Relaxed surfaces of Nb6Ni16As4Ge3 (R-3m)

Miller indices refer to the conventional cell with roughly a = 8.1 Å, c = 19.8 Å. A slab's termination, or an adsorbate's site, needn't be the most stable one. Unless it was free, the lattice is the bulk crystal's, which may come from another functional.

A (01-12) slab (8 As, 6 Ge, 12 Nb and 32 Ni atoms), relaxed in r2SCAN with the first 25 atoms held:
58
Lattice="8.0551 0 0 0 8.0746 0 0 0 26.2065" pbc="T T F"
As 3.989 0 11.162
As 8.016 0 11.162
Nb 1.734 1.789 11.154
Nb 6.243 1.789 11.171
Ge 8.016 4.037 11.162
Nb 1.734 6.286 11.154
Nb 6.243 6.286 11.171
Ni 3.996 2.249 12.433
Ni 2.189 4.037 12.417
Ni 5.802 4.037 12.449
Ni 3.996 5.825 12.433
Ni 2.685 0 13.095
Ni 5.253 0 13.093
Ni 8.024 2.748 13.114
Ni 8.024 5.326 13.114
Nb 7.995 0 13.681
As 1.965 2.019 14.014
Ge 5.993 2.019 14.014
As 1.965 6.056 14.014
Ge 5.993 6.056 14.014
Nb 3.99 4.037 14.347
Ni 3.961 1.289 14.914
Ni 1.245 4.037 14.932
Ni 6.732 4.037 14.935
Ni 3.961 6.785 14.914
Ni 1.476 4.037 7.566
Ni 6.447 4.037 7.602
Nb 3.957 4.037 8.171
Ge 2 1.937 8.264
As 6.009 1.938 8.302
Ge 2 6.137 8.264
As 6.009 6.137 8.302
Nb 8.014 0 8.734
Ni 5.25 0 9.227
Ni 8.024 2.762 9.165
Ni 8.024 5.312 9.165
Ni 2.685 0 9.255
Ni 3.98 2.201 9.816
Ni 3.98 5.874 9.816
Ni 2.2 4.037 9.956
Ni 5.764 4.037 9.993
Ni 8.001 1.861 15.432
Ni 8.001 6.214 15.432
Ni 1.696 0 15.616
Ni 6.245 0 15.582
Ge 3.99 0 16.832
Nb 2.204 2.36 16.801
Nb 5.771 2.355 16.799
Nb 2.204 5.714 16.801
Nb 5.771 5.72 16.799
As 8.014 4.037 17.047
Ni 8.026 1.157 17.597
Ni 8.026 6.917 17.597
Ni 5.952 0 18.04
As 3.988 4.037 17.969
Ni 2.041 0 18.055
Ni 3.983 1.674 18.493
Ni 3.983 6.401 18.493

A (01-12) slab (8 As, 6 Ge, 12 Nb and 32 Ni atoms), relaxed in r2SCAN with the first 24 atoms held:
58
Lattice="8.0551 0 0 0 8.0746 0 0 0 24.9397" pbc="T T F"
As 2.004 2.019 10.25
Ge 6.032 2.019 10.25
As 2.004 6.056 10.25
Ge 6.032 6.056 10.25
Nb 4.029 4.037 10.583
Ni 4 1.289 11.15
Ni 4 6.785 11.15
Ni 1.284 4.037 11.168
Ni 6.771 4.037 11.171
Ni 1.78 0 11.847
Ni 6.222 0 11.815
Ni 8.028 1.788 11.83
Ni 8.028 6.287 11.83
Ge 4.008 0 13.101
Nb 2.235 2.248 13.11
Nb 5.781 2.248 13.093
As 4.008 4.037 13.101
As 8.036 4.037 13.101
Nb 2.235 5.826 13.11
Nb 5.781 5.826 13.093
Ni 1.794 0 14.388
Ni 6.236 0 14.355
Ni 8.043 1.788 14.372
Ni 8.043 6.287 14.372
As 0.003 0 6.63
As 4.013 0 7.277
Ge 8.054 4.037 7.295
Nb 1.674 1.707 7.617
Nb 6.379 1.71 7.604
Nb 1.674 6.367 7.617
Nb 6.379 6.365 7.604
Ni 2.219 4.037 8.631
Ni 4.045 2.231 8.659
Ni 5.854 4.037 8.667
Ni 4.045 5.843 8.659
Ni 2.75 0 9.329
Ni 5.251 0 9.314
Ni 0.007 2.781 9.363
Ni 0.007 5.294 9.363
Nb 8.007 0 9.453
Ni 4.02 1.345 15.02
Ni 1.293 4.037 15.009
Ni 6.681 4.037 14.999
Ni 4.02 6.73 15.02
Nb 3.971 4.037 15.609
Ge 1.934 1.963 16.061
As 6.073 1.956 16.115
Ge 1.934 6.112 16.061
As 6.073 6.119 16.115
Nb 8.028 0 16.206
Ni 2.81 0 16.817
Ni 5.182 0 16.806
Ni 8.024 2.851 16.796
Ni 8.024 5.224 16.796
Ni 3.986 2.255 17.339
Ni 2.193 4.037 17.329
Ni 5.765 4.037 17.319
Ni 3.986 5.819 17.339

A (0001) slab (8 As, 6 Ge, 12 Nb and 32 Ni atoms), relaxed in r2SCAN with the first 21 atoms held:
58
Lattice="8.0746 0 0 -4.0373 6.9928 0 0 0 27.2315" pbc="T T F"
Ni 4.037 2.331 11.791
Ni 0 3.173 11.866
Ni -1.289 5.406 11.866
Ni 1.289 5.406 11.866
Nb 1.789 1.033 12.171
Nb 6.286 1.033 12.171
Nb 4.037 4.927 12.171
Ni 4.037 0.266 13.273
Ni 2.249 3.363 13.273
Ni 5.825 3.363 13.273
As 0 2.331 14.014
Ni 0 4.662 13.959
As -2.019 5.827 14.014
As 2.019 5.827 14.014
Ni 0 0 14.07
Ni 2.249 1.299 14.756
Ni 5.825 1.299 14.756
Ni 4.037 4.395 14.756
Nb -1.789 3.629 15.858
Nb 1.789 3.629 15.858
Nb 0 6.728 15.858
Ni 0 0 7.52
As 2.005 1.158 7.51
As 6.069 1.158 7.51
Ni 4.037 2.331 7.548
As 4.037 4.677 7.51
Ni -1.899 3.565 8.296
Ni 1.899 3.565 8.296
Ni 0 6.855 8.296
Nb 0 2.08 9.216
Nb -2.236 5.953 9.216
Nb 2.236 5.953 9.216
Ni 0 4.662 9.557
Ni 2.749 1.587 9.689
Ni 5.326 1.587 9.689
Ni 4.037 3.819 9.689
As 0 0 10.677
Ge -1.993 3.511 10.746
Ge 1.993 3.511 10.746
Ge 0 6.964 10.746
Ni 0 1.475 16.194
Ni 4.037 2.331 16.178
Ni -2.759 6.255 16.194
Ni 2.759 6.255 16.194
Ge 2.138 1.235 17.231
Ge 5.936 1.235 17.231
Ge 4.037 4.524 17.231
As 0 4.662 17.385
Ni 0 0 18.307
Ni 4.037 0.726 18.624
Nb 0 2.468 18.563
Ni 2.647 3.133 18.624
Ni 5.427 3.133 18.624
Nb -1.9 5.759 18.563
Nb 1.9 5.759 18.563
Ni 1.788 1.032 19.613
Ni 6.287 1.032 19.613
Ni 4.037 4.928 19.613

A (10-11) slab (8 As, 6 Ge, 12 Nb and 32 Ni atoms), relaxed in r2SCAN with the first 21 atoms held:
58
Lattice="8.0551 0 0 -4.008 6.9872 0 0 0 26.859" pbc="T T F"
Nb -0.021 2.61 11.424
Nb -1.773 5.692 11.414
Nb 1.773 5.706 11.424
Ni 8.028 0.016 11.777
Ni 4 0.859 11.763
Ni 2.724 3.088 11.762
Ni 5.292 3.09 11.763
As 2.004 1.172 12.879
Ge 6.032 1.172 12.879
As 0 4.666 12.879
As 4.028 4.666 12.879
Ni 0.008 1.485 13.994
Ni 4.035 2.328 13.98
Ni -2.724 6.243 13.996
Ni 2.763 6.241 13.994
Nb -1.773 3.625 14.334
Nb 1.773 3.639 14.344
Nb 0.021 6.721 14.334
Ni 2.228 1.309 15.449
Ni 5.841 1.283 15.43
Ni 4.02 4.403 15.449
Ni -1.446 3.876 7.419
Ni -0.034 6.313 7.419
Ni 1.401 3.854 7.452
Nb 2.333 1.384 7.888
Nb 5.641 1.398 7.868
Nb 4.008 4.275 7.888
Ni -0.063 2.25 8.605
Ni -2.093 5.878 8.641
Ni 2.064 5.923 8.605
Ni 8.035 0.012 9.097
Ni -0.009 4.671 9.36
Ni 4.001 2.348 9.629
Ge -1.986 3.522 9.653
As 1.948 3.537 9.669
Ge 0.004 6.957 9.653
Ni 1.813 1.058 10.285
Ni 6.207 1.07 10.282
Ni 4.032 4.888 10.285
Ni -4.007 6.986 16.064
Ge -0.006 2.318 16.208
Ni 0.003 4.664 16.244
As -2.013 5.831 16.211
Ge 2.034 5.839 16.208
Ni 4.038 0.218 16.844
Ni 2.177 3.405 16.84
Ni 5.867 3.376 16.844
Nb 1.718 0.987 18.053
Nb 6.318 1.006 18.075
Ni 4.003 2.347 18.131
Nb 4.046 5.006 18.053
Ni 0.01 3.195 18.381
Ni -1.239 5.383 18.373
Ni 1.281 5.389 18.381
As 4.014 0.193 19.28
Ge 2.158 3.416 19.278
As 5.877 3.409 19.28
As 8.043 0.007 19.698

A (11-20) slab (12 As, 9 Ge, 18 Nb and 48 Ni atoms), relaxed in r2SCAN with the first 29 atoms held:
87
Lattice="8.0551 0 0 -0.039 11.4054 0 0 0 25.6028" pbc="T T F"
Ni 4 3.751 11.427
Ni 4.016 7.654 11.427
Nb 6.282 0.009 11.927
Ni 8.028 4.432 11.926
Ni -0.012 6.974 11.926
Nb 1.734 11.397 11.927
As 2.004 2.851 12.157
Ge 6.032 2.851 12.157
Ge 1.984 8.554 12.157
As 6.012 8.554 12.157
Ni 4.035 1.271 12.388
Nb 2.235 5.711 12.386
Nb 5.781 5.694 12.386
Ni 3.981 10.134 12.388
Ni 0.008 1.951 12.886
Ni 8.008 9.454 12.886
Ge 0 0 14.175
Ni 2.228 1.254 14.175
Ni 5.841 1.287 14.175
Nb 4.029 3.184 14.175
Ni 1.284 3.77 14.175
Ni 6.771 3.772 14.175
As -0.02 5.703 14.175
As 4.008 5.703 14.175
Ni 1.245 7.633 14.175
Ni 6.732 7.636 14.175
Nb 3.987 8.221 14.175
Ni 2.175 10.119 14.175
Ni 5.788 10.151 14.175
Ni 8.045 1.351 7.716
Ni -0.029 10.054 7.716
Ni 4.038 1.343 7.995
As 1.906 2.879 7.98
Ge 6.115 2.866 7.978
Ge 1.901 8.539 7.978
As 6.11 8.526 7.98
Ni 3.978 10.062 7.995
Nb 2.172 5.694 8.062
Nb 5.844 5.711 8.062
Ni 8.006 4.451 8.366
Ni 0.01 6.954 8.366
Nb 6.061 0.009 8.463
Nb 1.955 11.396 8.463
Ni 4.03 3.797 8.735
Ni 3.986 7.608 8.735
As 0 0 10.054
Ni 2.715 1.995 10.087
Ni 5.299 1.979 10.108
Nb 8.033 2.513 10.143
Ni 1.794 4.439 10.131
Ni 6.215 4.422 10.133
Ni 1.801 6.984 10.133
Ni 6.222 6.966 10.131
Nb -0.017 8.893 10.143
Ni 2.717 9.427 10.108
Ni 5.301 9.41 10.087
Ge 4.008 5.703 10.151
As 4.028 0 10.314
Ni 0.008 1.952 15.495
Ni 8.008 9.453 15.495
Ni 4.041 1.233 15.956
Nb 2.255 5.703 15.98
Nb 5.762 5.703 15.98
Ni 3.975 10.173 15.956
As 2.108 2.832 16.119
Ge 5.956 2.848 16.134
Ge 2.06 8.558 16.134
As 5.908 8.573 16.119
Ni 8.029 4.437 16.367
Ni -0.013 6.968 16.367
Nb 6.373 0.013 16.555
Nb 1.643 11.392 16.555
Ni 4.012 3.732 17.095
Ni 4.004 7.673 17.095
Nb 0 2.41 17.935
Nb 8.016 8.995 17.935
Ni 2.617 1.919 18.137
Ni 1.805 4.435 18.082
Ni 6.214 4.413 18.08
Ni 1.802 6.992 18.08
Ni 6.211 6.97 18.082
Ni 5.399 9.487 18.137
As 4.028 0 18.164
Ni 5.43 1.92 18.159
Ni 2.587 9.486 18.159
Ge 4.008 5.703 18.316
As 0 0 18.775

A (02-21) slab (12 As, 9 Ge, 18 Nb and 48 Ni atoms), relaxed in r2SCAN with the first 32 atoms held:
87
Lattice="8.0746 0 0 -4.0373 13.3431 0 0 0 24.7589" pbc="T T F"
Ni 0 0.23 10.484
Ni -2.748 11.28 10.833
Ni 2.748 11.28 10.833
As 4.037 2.42 10.872
Ni -1.289 6.902 10.911
Ni 1.289 6.902 10.911
As -2.019 9.091 10.872
As 2.019 9.091 10.872
Ni 0 4.609 11.26
Nb 4.037 7.118 11.436
Nb 2.248 0.377 11.828
Nb 5.826 0.377 11.828
Ni 1.788 2.97 12.018
Ni 6.287 2.97 12.018
Ni 0 8.833 12.01
Ni 4.037 4.388 12.077
Ni 4.037 9.571 12.412
Ge 2.019 5.45 12.593
Ge 6.056 5.45 12.593
As 0 12.122 12.593
Ge 4.037 12.122 12.593
Ni 0 1.328 12.775
Ni 0 6.512 13.11
Ni 4.037 2.067 13.177
Ni -2.249 7.93 13.169
Ni 2.249 7.93 13.169
Nb -1.789 10.523 13.359
Nb 1.789 10.523 13.359
Nb 0 3.782 13.75
Ni 4.037 6.291 13.926
Ni 2.748 3.998 14.275
Ni 5.326 3.998 14.275
As 1.779 2.816 7.384
As 6.295 2.816 7.384
As 4.037 5.539 7.636
As 4.037 9.461 7.565
Ni 2.873 0.874 7.668
Ni 5.201 0.874 7.668
Ni 1.765 5.117 7.687
Ni 6.309 5.117 7.687
Ni 0 11.893 8.021
Nb 0 1.017 8.14
Ni 4.037 3.105 8.411
Ni -1.854 10.127 8.65
Ni 1.854 10.127 8.65
Ni 4.037 11.585 8.61
Nb 2.556 7.481 8.693
Nb 5.519 7.481 8.693
Ni 0 3.581 8.941
Ge 0 6.113 8.969
Ge -2.042 12.653 9.057
Ge 2.042 12.653 9.057
Ni 0 8.537 9.335
Ni 4.037 0.426 9.743
Ni 1.776 1.938 9.757
Ni 6.299 1.938 9.757
Ni 4.037 9.379 9.89
Nb 2.361 4.533 9.953
Nb 5.713 4.533 9.953
Nb 0 11.005 10.291
As 1.961 1.756 14.188
As 6.114 1.756 14.188
As 0 8.515 14.327
Ni -2.732 12.867 14.388
Ni 2.732 12.867 14.388
Ni 4.037 10.612 14.685
Nb 0 13.246 14.861
Nb -1.798 6.404 15.275
Nb 1.798 6.404 15.275
Ni -2.174 9.029 15.536
Ni 2.174 9.029 15.536
Ni 0 1.633 15.619
Ni 0 10.428 15.611
Ni 4.037 2.391 15.847
Ni 4.037 7.51 15.967
Ge 4.037 4.995 16.177
Ge -1.971 11.489 16.242
Ge 1.971 11.489 16.242
Ni 2.143 0.785 16.429
Ni 5.932 0.785 16.429
Nb 1.682 3.375 16.369
Nb 6.393 3.375 16.369
Ni 0 7.731 16.496
Ni 4.037 12.57 16.457
As 0 5.332 16.949
Nb 4.037 9.774 16.909
Ni 0 12.646 17.083

A (01-15) slab (12 As, 9 Ge, 18 Nb and 48 Ni atoms), relaxed in r2SCAN with the first 32 atoms held:
87
Lattice="8.0746 0 0 4.0373 13.3784 0 0 0 25.8617" pbc="T T F"
Nb 8.075 6.194 11.009
Nb 6.286 12.966 11.425
Nb 9.864 12.966 11.425
Ni 4.037 4.517 11.605
Ni 8.075 8.927 11.649
Ni 5.825 10.395 11.609
Ni 10.324 10.395 11.609
Ni 8.075 3.747 11.953
As 4.037 1.195 12.173
Ge 8.075 1.195 12.173
As 6.056 7.884 12.173
As 10.093 7.884 12.173
Ni 4.037 12.022 12.393
Ni 1.788 5.373 12.737
Ni 6.287 5.373 12.737
Ni 4.037 6.842 12.697
Ni 8.075 11.251 12.741
Nb 2.248 2.802 12.921
Nb 5.826 2.802 12.921
Nb 4.037 9.574 13.337
Ni 8.075 7.001 13.522
Ni 6.785 9.306 13.838
Ni 9.364 9.306 13.838
Ni 1.289 0.37 13.942
Ni 6.785 0.37 13.942
As 4.037 4.838 13.89
Ge 6.056 11.527 13.89
Ge 10.093 11.527 13.89
Ni 8.075 2.675 14.257
Nb 4.037 0.103 14.442
Nb 2.248 6.874 14.859
Nb 5.826 6.874 14.859
Ni 4.037 1.696 7.74
Nb 4.037 12.233 7.901
As 8.075 7.61 8.092
Ni 2.147 3.203 8.348
Ni 5.928 3.203 8.348
As 2.042 0.547 8.406
As 6.033 0.547 8.406
Ni 8.075 1.698 8.364
Nb 1.77 5.738 8.376
Nb 6.304 5.738 8.376
Ge 4.037 7.488 8.627
Ni 4.037 10.014 8.938
Ni 4.037 4.781 8.984
Ni 8.075 4.086 9.129
Ni 5.9 11.513 9.341
Ni 10.25 11.513 9.341
Ni 8.075 13.014 9.293
Nb 6.29 8.867 9.54
Nb 9.859 8.867 9.54
Nb 4.037 2.366 9.953
Ni 4.037 13.079 10.136
As 8.075 10.887 10.272
Ni 1.363 1.883 10.375
Ni 6.712 1.883 10.375
Ni 2.746 6.432 10.505
Ni 5.328 6.432 10.505
Ge 1.951 4.173 10.569
Ge 6.124 4.173 10.569
Ni 4.037 8.678 10.926
Ni 8.075 4.906 14.253
Ni 4.037 11.808 14.899
Ni 4.037 2.755 15.028
Ni 2.059 4.336 15.105
Ni 6.016 4.336 15.105
Ni 8.075 10.991 15.39
As 1.993 1.677 15.821
As 6.082 1.677 15.821
Ge 8.075 8.599 15.877
Ni 8.075 0.624 16.135
Nb 5.612 10.01 16.107
Nb 10.538 10.01 16.107
Ni 6.23 12.559 16.106
Ni 9.92 12.559 16.106
Ni 8.075 6.182 16.27
Nb 8.075 3.502 16.545
Ni 4.037 5.514 16.534
As 4.037 7.972 16.701
Ni 4.037 0.876 16.752
Ni 6.258 7.586 17.145
Ni 9.891 7.586 17.145
Ni 2.881 3.27 17.16
Ni 5.194 3.27 17.16
As 4.037 11.885 17.226
Ge 1.84 5.253 17.479
Ge 6.234 5.253 17.479

A (10-14) slab (12 As, 9 Ge, 18 Nb and 48 Ni atoms), relaxed in r2SCAN with the first 29 atoms held:
87
Lattice="8.0746 0 0 0 11.4054 0 0 0 25.6064" pbc="T T F"
As 0 0 11.432
Ge 4.037 0 11.432
Ni 2.748 1.951 11.418
Ni 5.326 1.951 11.418
Nb 0 2.518 11.445
Ni 1.788 4.432 11.444
Ni 6.287 4.432 11.444
As 4.037 5.703 11.432
Ni 1.788 6.974 11.42
Ni 6.287 6.974 11.42
Nb 0 8.887 11.42
Ni 2.748 9.454 11.447
Ni 5.326 9.454 11.447
Ni 4.037 3.777 12.704
Ni 4.037 7.64 12.73
Nb 1.789 0.015 13.205
Nb 6.286 0.015 13.205
Ni 0 4.422 13.25
Ni 0 6.963 13.228
Ge 2.019 2.858 13.446
Ge 6.056 2.858 13.446
As 2.019 8.561 13.446
As 6.056 8.561 13.446
Ni 4.037 1.294 13.642
Nb 2.248 5.702 13.687
Nb 5.826 5.702 13.687
Ni 4.037 10.159 13.664
Ni 0 1.94 14.189
Ni 0 9.482 14.163
As 4.037 5.684 6.832
As 0 11.389 7.247
Ge 0 5.692 7.384
Ni 2.247 1.293 7.532
Ni 5.827 1.293 7.532
Ni 1.398 3.78 7.488
Ni 6.677 3.78 7.488
Ni 1.398 7.604 7.463
Ni 6.677 7.604 7.463
Ni 2.25 10.08 7.536
Ni 5.825 10.08 7.536
Nb 4.037 3.28 7.679
Nb 4.037 8.097 7.662
Ni 0 1.931 8.513
Ni 0 9.446 8.511
Nb 2.34 5.709 9.044
Nb 5.735 5.709 9.044
Ni 4.037 1.228 9.253
Ni 4.037 10.117 9.266
As 1.915 2.86 9.493
As 6.16 2.86 9.493
Ge 1.938 8.554 9.479
Ge 6.137 8.554 9.479
Ni 0 4.488 9.632
Ni 0 6.948 9.611
Nb 1.752 11.397 9.619
Nb 6.323 11.397 9.619
Ni 4.037 3.764 10.105
Ni 4.037 7.628 10.117
Ge 0 5.704 15.343
Ni 2.244 1.287 15.439
Ni 5.831 1.287 15.439
As 0 0.009 15.458
Nb 4.037 3.196 15.456
Ni 1.322 3.722 15.513
Ni 6.753 3.722 15.513
As 4.037 5.701 15.527
Ni 1.298 7.707 15.471
Ni 6.776 7.707 15.471
Nb 4.037 8.215 15.461
Ni 2.244 10.14 15.482
Ni 5.831 10.14 15.482
Ni 0 1.929 16.814
Ni 0 9.519 16.855
Nb 2.083 5.737 17.148
Nb 5.991 5.737 17.148
Ni 4.037 1.212 17.217
Ni 4.037 10.098 17.28
Nb 1.858 0.023 17.524
Nb 6.217 0.023 17.524
Ni 0 4.441 17.532
Ni 0 7.063 17.534
As 2.11 2.83 17.624
As 5.964 2.83 17.624
Ge 2.071 8.58 17.625
Ge 6.003 8.58 17.625
Ni 4.037 4.396 17.9
Ni 4.037 7.205 17.927

A (11-23) slab (12 As, 9 Ge, 18 Nb and 48 Ni atoms), relaxed in r2SCAN with the first 32 atoms held:
87
Lattice="8.0551 0 0 -4.008 13.3872 0 0 0 24.7394" pbc="T T F"
Ni 0.066 12.434 10.47
Ni -1.245 10.117 10.83
Ni 1.323 10.118 10.832
Ge 0.039 1.206 10.859
Ni 2.802 5.681 10.885
Ni 5.37 5.682 10.888
As -1.965 7.899 10.859
Ge 2.063 7.899 10.859
Ni 4.059 3.365 11.247
Nb 0.06 5.931 11.417
Nb -2.196 12.563 11.824
Nb 2.313 12.555 11.809
Ni 5.866 1.74 11.993
Ni 2.253 1.754 12.023
Ni 4.094 7.623 11.984
Ni 0.031 3.203 12.075
Ni 0.066 8.364 12.387
Ge 2.063 4.247 12.578
As 6.09 4.247 12.578
As 0.059 10.94 12.578
As 4.086 10.94 12.578
Ni 4.059 0.13 12.77
Ni 4.094 5.29 13.082
Ni 1.872 6.74 13.134
Ni 0.031 0.871 13.173
Ni -1.741 6.753 13.164
Nb -2.196 9.325 13.348
Nb 2.313 9.318 13.333
Nb 4.065 2.562 13.74
Ni 0.066 5.129 13.91
Ni 1.323 2.813 14.272
Ni 6.81 2.812 14.269
As 2.326 1.59 7.326
Ge 5.939 1.688 7.44
Ge 0.047 8.31 7.545
As -0.003 4.328 7.593
Ni 2.266 3.888 7.673
Ni 5.768 3.981 7.667
Ni -2.805 13.057 7.688
Ni 2.885 13.053 7.651
Ni 4.074 10.677 8.015
Nb 0.081 13.208 8.142
Ni 0.099 1.828 8.469
Ni -2.121 8.92 8.621
Ni 2.19 8.941 8.645
Ni 0.054 10.411 8.605
Nb -1.44 6.312 8.674
Nb 1.474 6.269 8.673
Ni 4.086 2.403 8.883
As 4.03 4.958 8.911
As -1.931 11.453 8.996
Ge 2.051 11.464 9.05
Ni 4.04 7.371 9.339
Ni 4.085 12.57 9.726
Ni 5.83 0.746 9.757
Ni 2.302 0.788 9.751
Nb 6.45 3.341 9.934
Ni 0.039 8.213 9.872
Nb 1.688 3.349 9.96
Nb 4.08 9.818 10.292
As 6.017 0.537 14.167
Ge 2.112 0.559 14.192
Ge 4.091 7.319 14.308
Ni -1.249 11.679 14.34
Ni 1.412 11.63 14.375
Ni 0.046 9.419 14.667
Nb 4.112 12.086 14.835
Nb 2.308 5.227 15.246
Nb 5.859 5.232 15.25
Ni -1.824 7.848 15.523
Ni 1.933 7.811 15.492
Ni 4.081 0.429 15.618
Ni 4.042 9.279 15.589
Ni 0.082 1.16 15.803
Ni 0.048 6.345 15.973
As 0.053 3.831 16.145
Ge -1.997 10.301 16.238
Nb 5.751 2.164 16.349
As 2.112 10.329 16.325
Nb 2.421 2.172 16.36
Ni 0.054 11.431 16.411
Ni -2.047 12.946 16.402
Ni 2.22 12.985 16.397
Ni 4.08 6.542 16.501
As 4.091 4.14 16.941
Nb 0.079 8.606 16.884
Ni 4.098 11.483 17.059

A (21-31) slab (16 As, 12 Ge, 24 Nb and 64 Ni atoms), relaxed in r2SCAN with the first 45 atoms held:
116
Lattice="8.0551 0 0 3.969 17.578 0 0 0 24.9702" pbc="T T F"
Ni 8.063 1.268 10.528
Ni 4.016 7.153 10.638
Ni 5.253 12.979 10.588
Ni 10.74 12.982 10.587
Ni 8.028 3.902 10.893
As 2.004 2.311 11.031
Ge 6.032 2.311 11.031
As 3.989 11.1 11.031
As 8.016 11.1 11.031
Ni 4.035 0.721 11.17
Ni 3.961 15.047 11.424
Ni 4 3.355 11.535
Ni 2.724 9.222 11.475
Ni 5.292 9.219 11.475
Nb 8.037 8.649 11.61
Ni 7.989 15.824 11.754
Nb 5.742 17.159 11.912
Nb 10.251 17.175 11.908
Ni 1.794 6.803 12.046
Ni 6.236 6.771 12.053
Ge 4.008 5.55 12.341
Ge 5.993 14.339 12.341
As 10.02 14.339 12.341
Ni 1.78 4.33 12.629
Ni 6.222 4.298 12.637
Nb 6.243 11.52 12.771
Nb 9.789 11.503 12.774
Ni 3.996 12.854 12.929
Nb 8.034 2.451 13.072
Ni 4.016 7.746 13.148
Ni 2.724 1.881 13.207
Ni 5.292 1.879 13.208
Ni 8.024 13.631 13.258
Ni 3.981 10.38 13.513
As 0 0 13.651
As 4.028 0 13.651
Ge 1.984 8.789 13.651
As 6.012 8.789 13.651
Ni 8.043 7.198 13.789
Ni 4 3.947 14.044
Ni 6.732 15.699 14.094
Ni 9.3 15.697 14.095
Ni 8.008 9.832 14.154
Nb 3.99 15.127 14.229
Ni 8.028 4.724 14.373
Ni 2.303 8.781 7.635
Ni 5.711 8.798 7.651
As 4.016 4.424 7.899
Nb 5.911 16.164 7.852
Nb 10.121 16.161 7.85
Ni 9.331 6.589 8.024
Ni 8.047 0.572 8.078
Ni 6.758 6.605 8.065
Nb 4.014 6.94 8.198
Ni 7.992 12.012 8.175
Ni 8.003 14.637 8.167
As 10.043 13.25 8.265
Ge 5.971 13.294 8.259
As 8.046 4.655 8.469
Ni 8.045 8.924 8.498
Ni 4.01 11.818 8.657
Ni 1.316 2.731 8.818
Ni 6.733 2.731 8.816
Ni 3.969 14.48 8.787
Nb 4.027 2.196 9.112
Ni 8.004 16.738 9.243
Ni 2.094 0.481 9.343
Ni 5.968 0.489 9.343
Ni 3.986 9.356 9.255
Nb 6.21 10.661 9.297
Nb 9.831 10.651 9.312
Ge 1.843 7.838 9.812
As 6.186 7.828 9.838
Ge 3.981 16.626 9.782
Nb 2.33 4.989 10.028
Nb 5.694 4.977 10.038
Ni 6.173 15.311 10.034
Ni 9.832 15.33 10.037
Ni 8.053 6.279 10.392
Nb 8 13.517 10.493
Nb 2.327 6.126 14.591
Nb 5.651 6.123 14.647
Ni 5.796 13.293 14.66
Ni 10.238 13.286 14.663
As 1.923 3.267 14.871
Ge 6.095 3.25 14.87
Ge 8.013 12.035 14.942
Ni 5.836 10.819 15.175
Ni 10.172 10.811 15.167
Nb 6.275 0.362 15.442
Nb 1.784 0.35 15.453
Ni 4.043 1.699 15.492
Nb 3.973 8.864 15.711
Ni 8.003 14.218 15.847
Ni 6.712 8.414 15.876
Ni 9.319 8.394 15.885
Ni 8.06 2.682 15.957
Ni 7.993 16.808 15.991
As 7.991 6.504 16.196
Ni 4.012 13.774 16.435
Ge 6.001 15.302 16.401
As 10.027 15.299 16.391
Nb 4.035 4.041 16.536
Ni 1.44 4.733 16.591
Ni 6.626 4.653 16.619
Ni 8.008 10.468 16.7
Ni 3.954 11.359 16.685
Ni 3.976 16.394 16.673
As 3.908 6.533 16.783
Ni 2.159 2.23 17.03
Nb 6.182 12.561 16.964
Nb 9.833 12.587 16.969
Ni 5.915 2.216 17.051
Ge 8.067 1.006 17.51
As 5.796 9.957 17.457
Ge 10.164 9.957 17.466
